Relaxed crystal structures

C6H4O2NCl (P1), relaxed in r2SCAN+D4:
{"group": "P1", "cell": {"a": 3.66, "b": 6.919, "c": 7.003, "alpha": 61.34, "beta": 80.63, "gamma": 89.7}, "sites": [["C", "1a", 0, 0, 0], ["C", "1a", 0.0241, 0.101, 0.2671], ["C", "1a", 0.5899, 0.5144, 0.5629], ["C", "1a", 0.7538, 0.7379, 0.3798], ["C", "1a", 0.8271, 0.7931, 0.1571], ["C", "1a", 0.8514, 0.8992, 0.4321], ["H", "1a", 0.0599, 0.0473, 0.8259], ["H", "1a", 0.1015, 0.2283, 0.3045], ["H", "1a", 0.2735, 0.3716, 0.8574], ["H", "1a", 0.7943, 0.864, 0.6024], ["O", "1a", 0.3741, 0.5281, 0.7244], ["O", "1a", 0.662, 0.3439, 0.5597], ["N", "1a", 0.0984, 0.1488, 0.0549], ["Cl", "1a", 0.6948, 0.622, 0.0615]]}

C5H5NCl2 (Cm), relaxed in r2SCAN+D4:
{"group": "Cm", "cell": {"a": 10.742, "b": 9.246, "c": 3.888, "beta": 119.72}, "sites": [["N", "2a", 0, 0, 0], ["Cl", "2a", 0.19, 0, 0.0598], ["Cl", "2a", 0.4219, 0, 0.1482], ["C", "4b", 0.9387, 0.1265, -0.0087], ["C", "4b", 0.807, 0.1296, -0.0266], ["C", "2a", 0.7402, 0, -0.0341], ["H", "4b", 0.9961, 0.2239, 0.0008], ["H", "4b", 0.7601, 0.2336, -0.0315], ["H", "2a", 0.637, 0, -0.048]]}

C5H3NCl4 (Cm), relaxed in r2SCAN+D4:
{"group": "Cm", "cell": {"a": 10.732, "b": 12.063, "c": 4.836, "beta": 136.36}, "sites": [["N", "2a", 0, 0, 0], ["Cl", "2a", 0.1956, 0, 0.0031], ["Cl", "2a", 0.3991, 0, -0.0018], ["C", "4b", 0.941, 0.0965, 0.0013], ["C", "4b", 0.8102, 0.0983, -0.0031], ["C", "2a", 0.7413, 0, -0.0093], ["H", "4b", 0.9974, 0.1715, 0.0049], ["Cl", "4b", 0.7356, 0.2242, -0.004], ["H", "2a", 0.6366, 0, -0.0215]]}

C5H2NCl5 (Cm), no spin, relaxed in r2SCAN+D4:
{"group": "Cm", "cell": {"a": 11.864, "b": 12.055, "c": 5.178, "beta": 139.1}, "sites": [["N", "2a", 0, 0, 0], ["Cl", "2a", 0.1793, 0, 0.0016], ["Cl", "2a", 0.3597, 0, -0.0085], ["C", "4b", 0.9457, 0.0962, -0.0007], ["C", "4b", 0.8276, 0.0994, -0.0043], ["C", "2a", 0.7662, 0, -0.0059], ["H", "4b", 0.9965, 0.1714, 0.0023], ["Cl", "4b", 0.7627, 0.2253, -0.0004], ["Cl", "2a", 0.6249, 0, -0.0012]]}

C5H3NCl4 (P1), relaxed in r2SCAN+D4:
{"group": "P1", "cell": {"a": 10.6, "b": 6.868, "c": 4.892, "alpha": 67.26, "beta": 136.31, "gamma": 116.65}, "sites": [["N", "1a", 0, 0, 0], ["C", "1a", -0.0318, 0.1724, -0.0189], ["C", "1a", 0.8276, 0.1494, -0.029], ["C", "1a", 0.7207, 0.9415, -0.0173], ["C", "1a", 0.7586, 0.7627, 0.0089], ["C", "1a", 0.9003, 0.7979, 0.0169], ["H", "1a", 0.8013, 0.2917, -0.0506], ["H", "1a", 0.6078, 0.9179, -0.0327], ["H", "1a", 0.9367, 0.6662, 0.036], ["Cl", "1a", 0.202, 0.9996, -0.0039], ["Cl", "1a", 0.389, 0.9634, -0.0187], ["Cl", "1a", 0.1064, 0.4264, -0.0296], ["Cl", "1a", 0.6287, 0.5, 0.0198]]}

C5H2NCl5 (P1), relaxed in r2SCAN+D4:
{"group": "P1", "cell": {"a": 11.826, "b": 6.948, "c": 4.935, "alpha": 79.47, "beta": 136.41, "gamma": 118.65}, "sites": [["N", "1a", 0, 0, 0], ["C", "1a", 0.9695, 0.1618, -0.0073], ["C", "1a", 0.8394, 0.1244, -0.0198], ["C", "1a", 0.7393, 0.9092, -0.0231], ["C", "1a", 0.7724, 0.7387, -0.0138], ["C", "1a", 0.9051, 0.7932, -0.0025], ["H", "1a", 0.8148, 0.2576, -0.0295], ["H", "1a", 0.9376, 0.669, 0.0072], ["Cl", "1a", 0.2003, 0.0222, 0.0155], ["Cl", "1a", 0.377, 1.0096, 0.0198], ["Cl", "1a", 0.096, 0.4255, -0.0057], ["Cl", "1a", 0.6558, 0.4709, -0.0115], ["Cl", "1a", 0.5784, 0.856, -0.0366]]}

C5H2NBrCl4 (P1), no spin, relaxed in r2SCAN+D4:
{"group": "P1", "cell": {"a": 11.964, "b": 6.935, "c": 4.997, "alpha": 79.74, "beta": 136.24, "gamma": 118.12}, "sites": [["N", "1a", 0, 0, 0], ["C", "1a", 0.9649, 0.1586, -0.0156], ["C", "1a", 0.8352, 0.119, -0.0304], ["C", "1a", 0.7402, 0.9047, -0.0289], ["C", "1a", 0.7778, 0.7375, -0.0116], ["C", "1a", 0.91, 0.7941, 0.0029], ["H", "1a", 0.8074, 0.2504, -0.0475], ["H", "1a", 0.9456, 0.6721, 0.0181], ["Cl", "1a", 0.1991, 0.0292, 0.0125], ["Cl", "1a", 0.3767, 0.0287, 0.015], ["Cl", "1a", 0.0842, 0.4209, -0.0232], ["Cl", "1a", 0.6665, 0.4694, -0.0076], ["Br", "1a", 0.5632, 0.8441, -0.0519]]}

C5H3NCl4 (P1), no spin, relaxed in r2SCAN+D4:
{"group": "P1", "cell": {"a": 10.549, "b": 6.749, "c": 5.836, "alpha": 87.81, "beta": 139.42, "gamma": 115.81}, "sites": [["N", "1a", 0, 0, 0], ["C", "1a", 0.996, 0.1873, 0.0455], ["C", "1a", 0.881, 0.1759, 0.0893], ["C", "1a", 0.7663, 0.9628, 0.078], ["C", "1a", 0.7679, 0.7664, 0.0202], ["C", "1a", 0.8884, 0.7914, -0.016], ["H", "1a", 0.8826, 0.3314, 0.133], ["H", "1a", 0.6766, 0.949, 0.1137], ["H", "1a", 0.9, 0.6479, -0.0555], ["Cl", "1a", 0.2059, 1.0049, 0.0128], ["Cl", "1a", 0.3978, 0.9647, 0.0027], ["Cl", "1a", 0.1323, 0.4423, 0.0407], ["Cl", "1a", 0.6306, 0.4982, 0.008]]}

C5H2NBrCl4 (P1), relaxed in r2SCAN+D4:
{"group": "P1", "cell": {"a": 11.856, "b": 7.274, "c": 5.139, "alpha": 76.8, "beta": 137.56, "gamma": 122.27}, "sites": [["N", "1a", 0, 0, 0], ["C", "1a", 0.9775, 0.1648, -0.0208], ["C", "1a", 0.8472, 0.1349, -0.0347], ["C", "1a", 0.7389, 0.9265, -0.026], ["C", "1a", 0.7634, 0.7538, -0.0048], ["C", "1a", 0.8967, 0.7994, 0.0078], ["H", "1a", 0.8289, 0.2696, -0.0554], ["H", "1a", 0.9242, 0.6743, 0.028], ["Cl", "1a", 0.187, 0.0067, 0.0087], ["Cl", "1a", 0.3576, -0.0211, 0.003], ["Cl", "1a", 0.112, 0.4185, -0.0368], ["Br", "1a", 0.6257, 0.4684, 0.0141], ["Cl", "1a", 0.5795, 0.8868, -0.0382]]}

C5H2NBr3Cl2 (P1), no spin, relaxed in r2SCAN+D4:
{"group": "P1", "cell": {"a": 12.006, "b": 7.518, "c": 5.6, "alpha": 75.99, "beta": 139.73, "gamma": 124.28}, "sites": [["N", "1a", 0, 0, 0], ["C", "1a", 0.9815, 0.1644, -0.0279], ["C", "1a", 0.8513, 0.1365, -0.0436], ["C", "1a", 0.7394, 0.9331, -0.0314], ["C", "1a", 0.7605, 0.7618, -0.0027], ["C", "1a", 0.8941, 0.8036, 0.013], ["H", "1a", 0.8352, 0.2699, -0.0712], ["H", "1a", 0.9193, 0.6798, 0.0375], ["Cl", "1a", 0.1749, 0.0092, 0.006], ["Cl", "1a", 0.3549, 0.9936, 0.0035], ["Br", "1a", 0.1288, 0.4362, -0.0548], ["Br", "1a", 0.619, 0.4816, 0.0199], ["Br", "1a", 0.5645, 0.8974, -0.0529]]}

C5H2NBrCl4 (P1), no spin, relaxed in r2SCAN+D4:
{"group": "P1", "cell": {"a": 11.795, "b": 7.117, "c": 4.902, "alpha": 76.35, "beta": 136.29, "gamma": 120.42}, "sites": [["N", "1a", 0, 0, 0], ["C", "1a", 0.9712, 0.1602, -0.0128], ["C", "1a", 0.8406, 0.1229, -0.023], ["C", "1a", 0.7387, 0.9099, -0.0181], ["C", "1a", 0.7692, 0.7407, -0.0068], ["C", "1a", 0.9027, 0.7947, 0.0031], ["H", "1a", 0.8173, 0.2545, -0.036], ["H", "1a", 0.934, 0.672, 0.0154], ["Cl", "1a", 0.1966, 0.0202, 0.0127], ["Cl", "1a", 0.3723, 0.0023, 0.0146], ["Br", "1a", 0.1132, 0.4467, -0.0182], ["Cl", "1a", 0.6473, 0.4744, -0.0035], ["Cl", "1a", 0.5793, 0.8581, -0.0232]]}

C5H2NBrCl4 (P1), relaxed in r2SCAN+D4:
{"group": "P1", "cell": {"a": 11.795, "b": 7.116, "c": 4.902, "alpha": 76.36, "beta": 136.28, "gamma": 120.42}, "sites": [["N", "1a", 0, 0, 0], ["C", "1a", 0.9712, 0.1602, -0.0128], ["C", "1a", 0.8406, 0.1229, -0.023], ["C", "1a", 0.7387, 0.9099, -0.0181], ["C", "1a", 0.7692, 0.7407, -0.0069], ["C", "1a", 0.9027, 0.7947, 0.0031], ["H", "1a", 0.8173, 0.2546, -0.036], ["H", "1a", 0.934, 0.672, 0.0153], ["Cl", "1a", 0.1967, 0.0202, 0.0127], ["Cl", "1a", 0.3724, 0.0023, 0.0146], ["Br", "1a", 0.1132, 0.4467, -0.0182], ["Cl", "1a", 0.6474, 0.4743, -0.0035], ["Cl", "1a", 0.5793, 0.8581, -0.0232]]}

C5H2NBrCl4 (P1), relaxed in r2SCAN+rVV10:
{"group": "P1", "cell": {"a": 11.748, "b": 7.056, "c": 4.847, "alpha": 75.78, "beta": 136.69, "gamma": 120.56}, "sites": [["N", "1a", 0, 0, 0], ["C", "1a", 0.9714, 0.1625, -0.0145], ["C", "1a", 0.8401, 0.1253, -0.0257], ["C", "1a", 0.7375, 0.9104, -0.0195], ["C", "1a", 0.7678, 0.7389, -0.0069], ["C", "1a", 0.9021, 0.7928, 0.0039], ["H", "1a", 0.8165, 0.2585, -0.0406], ["H", "1a", 0.9338, 0.6687, 0.0179], ["Cl", "1a", 0.1948, 0.0203, 0.012], ["Cl", "1a", 0.3711, 0.0008, 0.0115], ["Br", "1a", 0.1149, 0.4513, -0.0207], ["Cl", "1a", 0.6446, 0.4703, -0.003], ["Cl", "1a", 0.5778, 0.859, -0.0238]]}

C5H2NCl5 (P1), relaxed in r2SCAN+rVV10:
{"group": "P1", "cell": {"a": 11.781, "b": 6.892, "c": 4.881, "alpha": 78.65, "beta": 136.78, "gamma": 119.1}, "sites": [["N", "1a", 0, 0, 0], ["C", "1a", 0.9703, 0.1644, -0.0087], ["C", "1a", 0.8393, 0.1268, -0.0216], ["C", "1a", 0.738, 0.9091, -0.0236], ["C", "1a", 0.7704, 0.7361, -0.0134], ["C", "1a", 0.9038, 0.7907, -0.0017], ["H", "1a", 0.8149, 0.2617, -0.0328], ["H", "1a", 0.9365, 0.6652, 0.0095], ["Cl", "1a", 0.1979, 0.0207, 0.0141], ["Cl", "1a", 0.3738, 0.0037, 0.0154], ["Cl", "1a", 0.0986, 0.4306, -0.0085], ["Cl", "1a", 0.6519, 0.4654, -0.0097], ["Cl", "1a", 0.5767, 0.8557, -0.036]]}
